Relaxed structures: amorphous Si56B38Ca6 oxide

A learned potential made each cell by melting and quenching, and DFT then relaxed it at 0 K.

A cell of the glass, with its volume free (B14Ca2O63Si20), relaxed in r2SCAN+rVV10:
99
Lattice="11.3853 0 0 0 11.3853 0 0 0 11.3853" pbc="T T T"
O 10.039 6.828 0.024
B 3.367 5.004 0.092
O 0.297 9.039 0.303
Si 5.734 6.217 0.404
Si 1.84 9.106 0.841
Si 5.867 9.164 0.943
O 4.676 10.259 0.983
O 5.303 7.644 1.063
Ca 8.692 5.526 1.165
O 2.328 10.606 1.236
O 0.952 3.556 1.258
B 3.623 11.028 1.402
O 3.281 4.797 1.461
O 6.122 5.234 1.674
O 3.836 0.857 2.015
O 5.492 2.938 1.957
B 6.335 3.98 2.128
Si 1.864 4.492 2.211
O 1.996 8.196 2.159
O 6.797 9.485 2.24
O 1.175 5.958 2.384
Si 5.058 1.595 2.766
O 7.573 3.855 2.792
B 1.927 7.028 2.838
O 6.339 0.626 2.912
Si 6.668 10.522 3.482
O 2.125 3.735 3.583
O 2.627 6.883 4.002
O 4.568 2.04 4.269
O 8.058 10.582 4.27
Si 7.606 4.046 4.416
O 5.484 10.109 4.495
O 7.992 5.583 4.733
O 1.521 1.839 4.821
B 2.119 3.101 4.76
O 6.097 3.752 4.914
O 8.666 2.991 5.008
O 9.773 7.47 5.002
B 5.303 2.683 5.239
O 0.915 8.368 5.192
Si 2.399 7.749 5.354
O 10.288 10.025 5.419
B 1.587 0.806 5.616
O 3.519 8.858 5.551
Si 10.8 8.532 5.706
Si 8.781 10.551 5.714
Si 8.834 6.439 5.842
O 2.627 3.695 5.859
Si 4.926 9.544 5.915
O 8.888 0.674 6.278
O 1.622 11.199 6.323
O 5.264 2.206 6.517
Si 8.819 2.252 6.458
O 9.805 5.37 6.57
O 2.415 6.729 6.594
O 5.926 8.486 6.596
O 8.047 9.615 6.783
O 4.633 10.808 6.895
O 7.922 7.158 6.966
O 10.138 2.829 7.181
B 7.221 8.491 7.21
O 7.493 2.66 7.304
O 10.657 8.154 7.3
B 6.3 1.992 7.406
Si 2.256 3.962 7.417
O 0.733 4.506 7.508
Si 10.526 4.355 7.587
B 3.018 6.407 7.772
O 3.266 5.084 8.004
O 2.436 2.59 8.206
O 10.97 10.288 8.29
O 6.142 1.04 8.353
B 10.534 9.006 8.354
Si 4.954 11.301 8.395
B 0.874 10.588 8.626
O 3.284 7.358 8.718
O 7.168 8.507 8.726
O 1.812 9.576 8.774
O 1.105 0.479 8.989
O 9.85 4.735 9.027
O 3.726 0.554 9.207
Si 2.374 1.4 9.289
O 5.441 10.062 9.273
Ca 8.476 6.701 9.371
O 10.025 8.525 9.542
Si 2.207 8.212 9.555
B 6.475 9.259 9.626
O 0.871 7.308 9.842
O -0.001 3.399 10.165
B 10.133 4.018 10.244
O 2.329 4.611 10.675
Si 10.991 7.881 10.738
O 2.162 2.027 10.77
O 4.477 5.593 10.967
O 7.1 6.26 10.989
O 2.8 8.566 11.023
O 6.77 9.2 10.976
Si 1.314 3.377 11.068
O 9.296 3.991 11.237

A cell of the glass, with its volume free (B14Ca2O65Si21), relaxed in r2SCAN+rVV10:
102
Lattice="11.3188 0 0 0 11.3188 0 0 0 11.3188" pbc="T T T"
O 4.001 9.856 0.141
O 7.501 4.929 0.288
O 0.166 1.234 0.37
B 6.872 3.73 0.501
O 3.077 6.455 0.55
B 9.589 7.189 0.637
O 4.112 4.359 0.763
O 1.858 3.07 0.91
O 9.854 8.471 1.044
O 10.341 6.185 1.191
B 4.495 9.882 1.419
O 1.378 10.667 1.383
O 8.339 10.207 1.493
O 4.318 1.953 1.642
Si 0.587 2.259 1.552
Si 3.315 3.247 1.6
O 5.822 9.694 1.622
O 6.491 3.463 1.798
O 1.912 8.219 1.84
B 9.456 9.512 1.813
O 6.695 0.819 1.938
O 10.574 3.058 1.989
Si 2.563 6.768 2.059
Si 5.808 2.09 2.309
Si 6.991 10.591 2.257
O 1.338 5.752 2.447
Si 2.094 9.704 2.419
O 3.67 10.08 2.504
Si 11.088 6.133 2.636
O 10.135 9.916 2.945
O 1.198 1.7 2.98
O 3.744 6.806 3.127
O 3.044 3.556 3.184
Si 9.881 3.498 3.407
O 11.021 7.521 3.427
O 10.268 5.076 3.552
O 8.405 3.019 3.663
O 1.294 9.709 3.836
O 5.654 2.174 3.945
Si 11.134 9.044 3.903
O 7.115 10.393 3.879
Si 2.203 2.438 4.038
O 5.184 8.663 4.326
O 5.952 6.012 4.399
Si 4.777 7.058 4.385
O 3.206 1.315 4.606
O 10.633 2.8 4.713
Ca 6.9 4.128 4.933
Si 5.979 9.882 4.992
Si 4.729 1.451 5.11
Ca 9.02 1.083 5.211
O 1.536 3.202 5.304
O 10.562 9.061 5.405
O 5.219 11.269 5.399
B 0.22 3.427 5.55
O 3.852 6.958 5.741
B 9.987 8.02 6.104
O 10.64 6.824 6.18
O 4.771 2.569 6.286
O 6.734 9.318 6.296
O 7.644 2.174 6.494
O 11.127 4.281 6.521
O 8.746 8.163 6.643
B 8.058 9.357 6.602
O 10.586 0.579 6.726
O 8.672 10.56 6.746
B 3.653 7.723 6.829
O 3.638 9.094 6.833
O 8.604 5.219 6.879
Si 10.213 5.503 7.029
B 10.031 10.814 7.193
O 6.133 4.539 7.345
Si 4.793 3.58 7.555
O 3.476 4.506 7.611
B 7.661 2.158 7.826
B 3.123 9.705 7.964
Si 7.601 4.714 8.08
O 3.435 7.142 8.06
O 10.484 9.824 8.061
O 1.782 9.685 8.171
O 8.138 3.274 8.553
O 10.536 5.849 8.578
O 7.038 1.224 8.662
Si 3.081 5.692 8.655
O 3.972 10.331 8.828
O 4.924 2.748 8.919
O 1.51 5.696 9.027
B 0.384 6.474 8.981
Si 0.413 9.385 8.959
O 7.532 5.714 9.329
O 0.372 7.797 9.307
Si 5.991 1.836 9.746
O 3.974 5.394 9.972
O 0.33 10.22 10.343
Si 3.9 10.99 10.302
O 2.478 0.437 10.533
O 5.163 0.655 10.46
B 7.915 5.81 10.645
O 6.662 2.784 10.864
O 8.655 6.907 11.006
B 3.711 5.412 11.303
Si 1.095 11.291 11.255

A cell of the glass, with its volume free (B14Ca2O63Si20), relaxed in r2SCAN+rVV10:
99
Lattice="11.2717 0 0 0 11.2717 0 0 0 11.2717" pbc="T T T"
O 5.701 3.426 0
O 3.569 6.635 0.098
O 6.744 9.648 0.061
O 8.81 0.139 0.3
O 11.195 0.503 0.355
O 6.367 0.97 0.425
O 2.093 1.389 0.498
O 8.525 5.214 0.534
B 10.062 10.964 0.526
Si 7.039 8.107 0.552
O 10.024 7.09 0.692
Si 7.299 10.985 0.776
B 4.677 6.455 0.875
O 5.631 7.425 0.946
O 10.325 9.696 0.976
O 1.393 5.621 1.214
Ca 1.585 10.185 1.196
Si 5.043 3.733 1.456
B 2.745 1.897 1.619
O 3.645 2.893 1.558
O 4.796 5.304 1.609
Si 9.654 8.311 1.651
O 10.713 4.373 1.832
O 8.042 8.342 1.84
Si 9.1 4.625 1.891
B 0.56 5.097 2.134
O 8.378 3.219 2.257
O 7.21 10.848 2.377
O 1.482 8.225 2.457
O 6.01 3.283 2.658
O 2.421 1.237 2.782
B 7.257 2.78 2.907
O 10.325 8.305 3.14
O 8.818 5.67 3.16
O 0.528 10.221 3.343
O 9.496 0.215 3.436
B 0.386 8.792 3.355
O 0.867 5.29 3.479
Si 7.906 0.253 3.663
B 1.926 7.691 3.657
O 7.342 1.755 3.806
O 3.157 7.184 3.898
Si 1.86 1.719 4.249
O 1.945 3.325 4.254
Si 10.816 11.125 4.332
B 8.48 5.486 4.445
O 0.331 1.282 4.455
B 1.28 4.492 4.504
O 0.954 8.075 4.571
O 8.175 4.237 4.938
O 7.509 10.706 4.992
B 3.768 7.443 5.098
O 5.071 7.817 5.067
O 2.759 1.022 5.375
O 8.475 6.552 5.369
O 10.485 10.317 5.638
O 4.968 11 5.606
O 1.079 4.91 5.79
Ca 10.272 8.209 5.762
O 2.737 9.706 6.122
B 5.868 7.886 6.171
Si 6.422 10.577 6.159
Si 3.473 11.128 6.215
O 3.1 7.395 6.301
Si 8.556 3.779 6.462
O 10.16 3.756 6.576
O 6.41 9.031 6.636
O 7.853 2.403 6.826
O 6.242 6.724 6.795
Si 7.812 6.439 6.921
B 2.569 8.539 6.854
Si 0.077 4.765 7.036
O 10.798 6.263 7.379
O 6.797 0.164 7.477
O 5.226 2.292 7.526
O 8.002 4.939 7.459
O 3.534 0.284 7.774
Si 6.75 1.749 7.795
O 8.692 7.513 7.757
O 1.93 8.501 8.023
Si 3.99 1.687 8.423
O 0.708 4.207 8.378
O 2.73 2.666 8.502
Si 10.002 7.001 8.658
O 10.841 8.339 8.98
O 7.062 2.063 9.359
Si 1.62 3.401 9.405
Si 1.162 8.372 9.456
O 9.675 6.004 9.837
O 4.57 1.447 9.912
O 1.387 6.846 10.033
O 0.635 2.319 10.166
O 2.338 4.419 10.425
O 1.558 9.495 10.473
Si 5.956 2.005 10.55
O 7.884 7.279 10.746
Si 2.143 5.901 11.084
B 9.015 6.382 11.088
B 0.83 1.435 11.168

A cell of the glass, with its volume free (B14Ca2O65Si21), relaxed in r2SCAN+rVV10:
102
Lattice="11.1931 0 0 0 11.1931 0 0 0 11.1931" pbc="T T T"
B 2.763 10.957 0.016
O 6.081 1.624 0.14
O 3.227 7.354 0.092
O 11.031 10.835 0.21
Si 2.027 8.418 0.345
O 1.894 4.168 0.429
B 4.522 7.725 0.433
Si 10.571 9.285 0.418
Si 6.906 0.393 0.815
O 6.126 4.136 0.81
O 10.512 4.787 0.892
O 3.816 11.15 0.857
O 8.322 0.916 1.404
O 4.742 8.687 1.395
O 8.148 5.085 1.6
B 6.771 4.929 1.713
O 1.961 8.85 1.913
Si 4.62 10.205 1.923
O 10.307 9.083 1.994
O 6.058 10.94 2.042
Si 9.672 5.256 2.198
O 9.915 6.81 2.475
O 6.092 5.6 2.677
B 9.69 8.131 2.744
Si 8.755 1.138 2.953
O 10.05 2.082 3.042
B 1.81 8.211 3.109
O 2.087 6.868 3.22
O 3.931 10.281 3.39
O 3.788 1.47 3.503
O 10.044 4.408 3.509
O 4.65 3.657 3.56
O 9.052 10.899 3.616
O 7.497 1.92 3.654
B 10.442 3.127 3.836
O 8.883 8.495 3.774
B 4.654 2.392 4.026
Si 5.365 5.051 4.019
B 3.693 0.232 4.113
O 1.375 8.95 4.178
B 8.639 9.757 4.248
O 4.187 6.02 4.519
Si 2.577 6.108 4.591
O 1.876 4.678 4.787
B 6.871 1.732 4.866
O 0.008 2.897 4.93
O 5.547 1.978 4.988
O 6.49 4.877 5.143
O 3.384 0.181 5.428
O 7.954 9.846 5.416
Si 1.35 8.47 5.737
Si 1.058 3.738 5.842
O 2.143 7.061 5.826
O 7.561 1.25 5.93
O 11.012 8.354 6.212
O 4.842 9.247 6.27
B 6.867 5.158 6.441
Si 7.963 11.011 6.538
Si 3.543 10.245 6.566
O 1.999 2.738 6.655
O 7.539 6.286 6.726
O 2.113 9.522 6.698
O 0.284 4.656 6.933
O 9.472 0.019 7.095
O 3.937 3.813 7.406
O 6.516 4.252 7.424
O 6.891 10.51 7.644
Si 5.505 9.696 7.724
B 2.789 3.074 7.774
O 8.956 7.828 7.836
Si 10.523 8.127 7.753
B 8.295 6.551 7.915
O 4.203 10.71 8.013
Si 10.892 5.348 8.246
O 9.269 5.446 8.184
Si 5.162 4.331 8.297
O 0.211 6.892 8.357
Si 10.14 10.931 8.53
O 10.861 9.486 8.566
O 4.917 5.889 8.736
O 5.615 8.481 8.759
O 0.022 0.822 9.046
O 2.506 2.787 9.019
O 7.428 6.557 9.198
Si 5.886 7.017 9.383
O 8.875 10.97 9.551
O 5.347 3.434 9.67
O 11.145 4.589 9.668
O 8.006 3.252 10.268
Ca 8.835 5.186 10.405
B 8.378 10.087 10.439
Si 0.412 0.965 10.614
O 2.446 9.748 10.701
Si 6.545 3.097 10.764
O 2.033 0.884 10.918
O 9.138 9.019 10.883
Ca 3.421 2.808 10.977
O 5.587 7.156 10.987
O 7.151 10.352 10.987
Si 0.426 3.969 11.138
O 0.476 8.157 11.128
O 11.126 2.393 11.168

A cell of the glass, with its volume free (B14Ca3O64Si20), relaxed in r2SCAN+rVV10:
101
Lattice="10.9062 0 0 0 10.9062 0 0 0 10.9062" pbc="T T T"
Si 2.974 2.727 0.057
O 1.489 3.449 0.117
O 10.566 5.42 0.12
O 0.631 10.154 0.086
B 10.263 10.194 0.3
O 2.654 1.161 0.518
O 7.989 5.105 0.595
Ca 7.027 8.016 0.787
O 9.436 9.263 0.927
O 3.95 3.554 0.991
Si 3.561 10.774 1.034
Si 9.414 5.504 1.253
O 4.954 0.651 1.4
O 9.23 7.006 1.856
O 0.669 8.317 2.135
Si 9.997 8.417 2.191
O 2.902 9.845 2.175
O 5.635 5.034 2.324
O 7.198 1.881 2.452
Si 4.403 4.029 2.481
O 9.907 4.552 2.453
O 6.369 7.281 2.615
Si 5.664 1.343 2.678
O 2.868 7.131 2.759
Si 2.103 8.583 2.82
B 0.205 4.58 3.126
O 0.982 5.708 3.103
B 2.361 5.881 3.054
B 6.159 6.084 3.113
O 4.817 2.63 3.219
O 3.158 4.778 3.183
O 1.056 1.188 3.447
O 9.671 1.925 3.378
B 0.093 2.181 3.522
O 9.443 9.209 3.478
O 5.796 0.085 3.69
Si 8.135 2.312 3.736
O 0.601 3.44 3.744
O 7.855 3.837 4.152
O 6.454 5.731 4.442
O 1.823 8.986 4.351
B 1.789 1.011 4.6
O 3.138 0.79 4.656
O 7.658 1.392 4.987
B 7.087 4.65 4.953
Si 9.121 9.459 5.04
Si 6.65 0.134 5.07
O 7.514 9.681 5.222
O 9.821 10.726 5.743
O 1.111 1.116 5.781
O 9.697 8.154 5.768
Si 2.437 8.511 5.781
O 2.856 7.011 5.88
Si 3.853 0.289 6.055
O 5.479 0.472 6.148
O 3.612 9.601 6.155
O 7.005 4.413 6.315
Si 10.759 0.706 6.692
O 1.246 8.914 6.844
O 3.47 3.818 7.038
O 8.102 6.672 6.976
O 10.682 4.334 7.237
Si 9.413 7.544 7.218
O 3.302 1.123 7.312
O 10.029 1.987 7.335
Si 7.125 5.514 7.48
Ca 3.424 5.872 7.585
O 10.673 6.692 7.73
Si 2.914 2.615 7.857
B 10.811 3.051 7.928
B 0.212 5.421 7.894
O 5.709 6.223 7.916
B 1.385 9.726 7.904
O 7.169 10.545 7.878
O 0.46 10.763 8.006
O 1.296 2.552 8.089
B 5.963 0.23 8.293
O 9.057 8.73 8.311
O 4.937 10.265 8.528
O 5.912 1.53 8.753
Si 7.639 9.323 8.83
O 2.385 9.6 8.821
O 7.764 4.952 8.867
O 1.175 5.256 8.943
B 5.647 7.055 9.127
O 4.312 7.703 9.12
O 6.699 8.084 9.228
Si 3.906 9.284 9.27
O 3.433 2.648 9.442
O 10.392 3.271 9.389
B 6.546 2.198 9.758
Ca 0.659 1.168 9.92
Si 0.458 4.348 10.121
O 6.176 3.456 10.178
Si 6.931 4.889 10.269
O 5.914 6.186 10.326
O 7.614 10.119 10.288
O 7.596 1.637 10.436
B 8.222 0.453 10.505
O 9.55 0.465 10.79
O 4.004 9.694 10.828

A cell of the glass, with its volume free (B14Ca2O65Si21), relaxed in r2SCAN+rVV10:
102
Lattice="11.2364 0 0 0 11.2364 0 0 0 11.2364" pbc="T T T"
O 8.673 3.652 0.043
O 10.988 6.835 0.038
O 3.649 9.349 0.013
O 6.209 4.815 0.07
B 1.025 6.33 0.221
O 10.762 9.498 0.336
O 6.51 2.216 0.449
Si 5.411 6.059 0.683
O 8.723 7.899 0.725
B 0.401 3.17 0.828
O 4.947 0.184 0.919
Si 10.319 8.034 0.884
B 7.821 8.93 0.988
B 9.279 4.016 1.204
O 3.983 5.584 1.282
Si 3.857 10.28 1.326
O 10.617 3.87 1.431
O 1.604 6.584 1.417
Si 5.888 1.289 1.599
O 1.477 2.778 1.58
O 2.497 10.776 1.948
O 6.226 6.634 1.97
O 8.449 4.537 2.18
Si 2.914 6.214 2.301
O 7.689 9.302 2.28
O 10.889 8.235 2.412
O 4.658 9.357 2.436
Ca 0.435 10.611 2.446
O 7.109 0.63 2.467
O 4.989 2.201 2.6
B 1.378 2.114 2.79
B 8.688 5.524 3.091
O 3.33 7.527 3.144
O 0.296 1.464 3.206
O 9.95 6.003 3.237
B 6.384 6.091 3.215
Si 7.53 10.547 3.306
O 2.415 5.119 3.387
B 4.027 8.67 3.433
O 2.482 2.068 3.663
O 7.642 6.101 3.754
Si 10.643 7.343 3.773
Si 4.074 1.989 3.909
O 5.33 5.566 3.924
O 8.975 10.713 4.043
O 0.752 6.865 4.53
O 6.495 10.208 4.475
O 4.401 0.57 4.615
Si 1.581 5.474 4.715
O 9.74 8.263 4.718
O 4.111 9.134 4.728
O 0.198 10.341 4.775
O 4.346 3.233 4.898
O 0.534 4.247 4.98
Si 9.948 9.855 5.059
Si 5.307 4.486 5.156
Si 5.046 10.418 5.155
O 6.805 3.906 5.26
O 9.109 4.326 5.269
Ca 1.077 1.091 5.461
B 7.931 4.144 5.954
Si 10.538 4.168 6.018
O 2.519 5.641 5.995
O 4.78 5.16 6.535
O 10.57 2.644 6.611
O 9.518 9.966 6.633
O 5.312 10.434 6.735
B 3.488 5.376 6.921
O 2.536 1.047 7.068
O 10.74 5.232 7.203
O 7.901 4.175 7.314
O 9.982 7.463 7.487
B 10.952 6.521 7.641
B 10.199 2.207 7.885
Si 9.689 8.994 7.923
O 3.143 5.354 8.244
O 0.888 6.85 8.222
B 3.02 1.081 8.292
Si 5.272 10.611 8.339
B 7.96 3.31 8.362
O 11.145 1.498 8.522
O 8.994 2.408 8.461
O 4.179 0.455 8.751
O 8.33 9.001 8.808
O 10.872 9.599 8.892
O 5.043 9.142 8.995
O 6.713 11.075 8.98
Si 2.162 6.343 9.069
O 7.018 3.357 9.327
O 2.388 1.773 9.363
O 2.975 7.663 9.454
Si 0.876 1.67 9.822
Si 7.787 10.189 9.787
Si 4.251 8.354 10.151
O 9.123 11.052 10.207
Si 10.639 10.453 10.25
O 1.645 5.652 10.447
O 0.532 0.293 10.635
O 0.364 2.91 10.722
O 5.214 7.222 10.822
Si 7.079 3.511 10.933
O 7.205 9.579 11.187
